Relaxed structures: Rh2Si on InGaAs2(110)

The contact is strained to fit the semiconductor's face, in one or more orientations, and the learned potential PET-MAD chose the terminations. DFT then relaxed each cell, with the semiconductor's middle held.

A periodic cell with two interfaces (As36Ga19In18Rh56Si28), relaxed in r2SCAN:
157
Lattice="4.1541 5.9201 0 -8.3083 5.9201 0 2.6225 0.1629 39.8348" pbc="T T T"
Ga -4.154 5.92 1.038
Ga 0 5.92 1.038
Ga 4.154 5.92 1.038
As -6.231 7.283 1.038
As -2.077 7.283 1.038
As 2.077 7.283 1.038
In -2.077 2.96 3.116
In 2.077 2.96 3.116
As -4.154 4.557 3.116
As 0 4.557 3.116
In -2.077 8.88 3.116
As -4.154 10.477 3.116
Ga -4.154 5.92 5.193
Ga 0 5.92 5.193
Ga 4.154 5.92 5.193
As -6.231 7.283 5.193
As -2.077 7.283 5.193
As 2.077 7.283 5.193
In -2.044 3.047 7.212
In -2.059 8.883 7.225
As -4.145 10.428 7.191
As -4.159 4.568 7.254
As 0.051 4.594 7.314
In 2.079 2.907 7.362
Ga 4.279 5.944 9.151
As 2.151 7.285 9.196
Ga -4.226 5.933 9.31
As -2.113 7.258 9.268
Ga 0.035 5.945 9.434
As -6.211 7.366 9.571
In -2.332 9.031 11.129
As 3.617 4.882 11.322
In -1.287 2.222 11.518
As -4.157 4.788 11.587
As -0.722 4.887 11.64
Rh 1.476 5.766 12.056
In -6.236 7.736 12.403
Rh -2.574 3.939 13.231
Rh -4.004 9.302 13.236
Rh 3.902 6.427 13.307
Rh -1.026 9.255 13.415
Rh 0.187 3.443 13.547
Rh -4.419 6.064 13.62
Rh -0.65 6.175 13.702
Si -2.547 7.456 13.734
Si 1.216 7.57 13.717
Si 2.255 4.539 13.864
Si -2.532 11.075 13.911
Rh -1.632 2.535 15.529
Si -3.99 4.354 15.544
Si -0.654 4.674 15.642
Si 0.317 1.342 15.685
Rh 1.896 3.052 15.745
Rh 3.983 4.985 15.668
Rh 1.438 5.802 15.687
Si -4.491 7.713 15.726
Rh -2.581 8.986 15.658
Rh -2.492 6.217 15.763
Rh -0.187 7.963 15.777
Rh -5.884 5.827 15.966
Rh -2.547 4.259 17.641
Rh -0.052 3.371 17.701
Si 1.228 7.845 17.707
Si 1.962 4.569 17.775
Rh -0.389 6.041 17.759
Rh 3.207 6.617 17.756
Si -2.141 7.602 17.79
Rh -4.456 9.101 17.775
Rh -1.037 9.685 17.796
Rh -4.162 6.383 17.919
Si -2.997 10.948 17.912
Rh 1.664 1.419 17.993
Rh -1.687 2.627 19.742
Rh -0.192 7.955 19.737
Si -3.871 4.364 19.756
Si -0.522 4.704 19.825
Rh 1.482 5.921 19.826
Si 0.26 1.367 19.923
Rh 1.79 3.257 19.888
Rh -5.868 5.575 19.929
Rh -2.316 6.199 19.862
Si -4.719 7.679 19.907
Rh -2.687 8.873 19.877
Rh 3.946 4.976 19.952
Rh -2.492 4.359 21.722
Si 1.182 7.988 21.769
Rh -0.017 3.433 21.881
Rh -0.296 6.17 21.945
Rh 3.114 6.725 21.922
Si -2.197 7.545 21.936
Rh -0.957 9.566 21.889
Rh 1.633 1.336 21.964
Si 2.022 4.623 21.966
Rh -4.197 6.342 21.964
Rh -4.493 9.026 21.999
Si -2.911 10.856 21.976
Rh -1.803 2.886 23.814
Si -3.988 4.287 23.876
Rh 4.028 5.039 23.948
Rh 1.735 3.124 24.026
Si -0.343 4.716 23.954
Rh -2.293 5.988 23.966
Si 0.092 1.44 24.074
Rh 1.58 5.908 24.143
Si -4.622 7.716 24.087
Rh -0.175 7.886 24.13
Rh -2.612 8.867 24.053
Rh -5.784 5.703 24.157
Si 1.55 7.753 25.7
Si -1.8 7.456 25.865
Si 1.756 4.362 26.045
Si -2.883 10.809 26.009
Rh -0.264 3.137 26.128
Rh 3.747 3.295 26.093
Ga -2.384 4.551 26.107
Rh -3.907 6.484 26.17
Rh -0.793 9.651 26.257
Rh 3.313 6.192 26.424
Rh 1.759 1.196 26.733
Rh 0.206 6.021 26.762
Rh 1.635 8.537 27.851
As -4.487 7.882 28.049
Ga -5.343 5.372 28.079
As -0.791 7.957 28.149
As 0.001 1.875 28.255
Ga -1.083 4.721 28.355
Ga 1.984 6.098 28.566
In -3.613 9.058 30.329
In 0.605 8.963 30.38
As -1.485 10.619 30.448
As 2.554 4.738 30.535
In 0.559 3.038 30.636
As -1.517 4.663 30.726
Ga -5.637 6.053 32.544
As -3.61 7.493 32.492
As 0.562 1.421 32.632
Ga 2.577 6.072 32.597
Ga -1.506 6.177 32.648
As 0.558 7.486 32.554
In 0.545 3.123 34.642
As -1.532 4.72 34.642
As 2.622 4.72 34.642
In -3.609 9.043 34.642
In 0.545 9.043 34.642
As -1.532 10.64 34.642
As 0.545 1.526 36.719
Ga -5.686 6.083 36.719
Ga -1.532 6.083 36.719
Ga 2.622 6.083 36.719
As -3.609 7.446 36.719
As 0.545 7.446 36.719
In 0.545 3.123 38.796
As -1.532 4.72 38.796
As 2.622 4.72 38.796
In -3.609 9.043 38.796
In 0.545 9.043 38.796
As -1.532 10.64 38.796
